Relaxed point defects in ZrNiAl (P-62m)

Each is one defect in a periodic cell, named by the atoms that it adds and removes. Nearby atoms may have rearranged, and its site needn't be the most stable one. Unless it was free, the lattice is the bulk crystal's, which may come from another functional.

One interstitial H atom (Al6HNi6Zr6), relaxed in r2SCAN with the lattice free:
19
Lattice="3.4111 5.9082 0 3.4111 -5.9082 -0.0001 0 0.0001 -7.1251" pbc="T T T"
Zr 2.08 -3.466 -7.124
Zr 5.366 -2.387 -7.124
Zr 2.789 -0.081 -7.124
H 3.412 1.961 -7.124
Ni 3.412 5.899 -7.124
Ni 3.412 1.961 -5.393
Ni 3.412 -1.978 -5.261
Al 5.144 -0.006 -5.335
Al 0.843 1.444 -5.335
Al 4.249 4.444 -5.335
Zr 2.804 0.027 -3.562
Zr 5.391 2.401 -3.562
Zr 2.041 3.454 -3.562
Ni 3.412 5.899 -3.562
Ni 3.412 -1.978 -1.862
Al 5.144 -0.006 -1.788
Al 0.843 1.444 -1.788
Al 4.249 4.444 -1.788
Ni 3.412 1.961 -1.73
